Crystal record: BaPbSO6 (P312)

BaPbSO6 was modelled from RaPbTeO6 (P312; itself a constructed crystal) by replacing Te by S, then replacing Ra by Ba.

Method
Our DFT code relaxed the cell in HSE06, with our DFT code's soft PAW datasets, plane waves to 540 eV, Gaussian smearing of 0.02 eV. A copy was also relaxed with r2SCAN (our DFT code), the hybrid HISS+SOC (our DFT code) and the machine-learned potential PET-MAD-S 1.6.

Computing times, on virtual CPUs of a shared AMD EPYC server
Method | k-points | One run
HSE06 (our DFT code) | 6×6×5 | 55 s on 4 CPUs
r2SCAN (our DFT code) | 6×6×5 | 43 s on 1 CPU
r2SCAN+rVV10 (VASP) | 6×6×5 | not given
TASK (VASP) | 6×6×5 | not given
HISS+SOC (our DFT code) | 3×3×3 | 2 min on 8 CPUs
PET-MAD-S 1.6 | n/a | under 1 s on 1 CPU
One run is the wall time to compute the 9-atom cell from scratch, at fixed geometry with those k-points, plus any analysis of its bands, orbitals and charges, which differs between methods. Semilocal runs correct the energies, forces and stresses of HISS+SOC (our DFT code) for a coarse k-mesh, and a single run's time leaves them out.

The formation energy's elemental references include the S8 molecule. HISS is a doubly range-separated hybrid on PBE, with exact exchange only at middle range.

Properties
Property | HSE06 | r2SCAN | HISS+SOC | PET-MAD-S 1.6
Band gap (eV) | 3.14 | 1.94 | 4.18 | n/a
Formation energy (eV/atom) | −1.291 | −1.433 | n/a | n/a
Volume per atom (Å³) | 14.49 | 14.67 | 14.21 | 14.61
Bulk modulus (GPa) | n/a | n/a | 111 | 100
Harmonic-mean electron mass (m_e) | n/a | 0.479 | 0.512 | n/a
Shear modulus (GPa) | n/a | n/a | 43 | 38
Debye temperature from elasticity (K) | n/a | n/a | 366 | 346
Highest TO phonon at Γ (cm⁻¹) | 744 | 708 | 792 | 707

In HSE06 the gap is indirect.

Stability
At 0 K, HSE06 finds no imaginary vibration at the zone centre.

Structure
{"space_group": "P312 (No. 149)", "abc_angstrom": [5.184, 5.184, 5.603], "angles": [90, 90, 120], "sites": [["O", "6l", 0.6543, 0.0668, 0.3222], ["S", "1f", 0.6667, 0.3333, 0.5], ["Pb", "1d", 0.3333, 0.6667, 0.5], ["Ba", "1a", 0, 0, 0]]}

Ba has 6 O at 2.69 Å; Pb has 6 O at 2.15 Å; S has 6 O at 1.68 Å.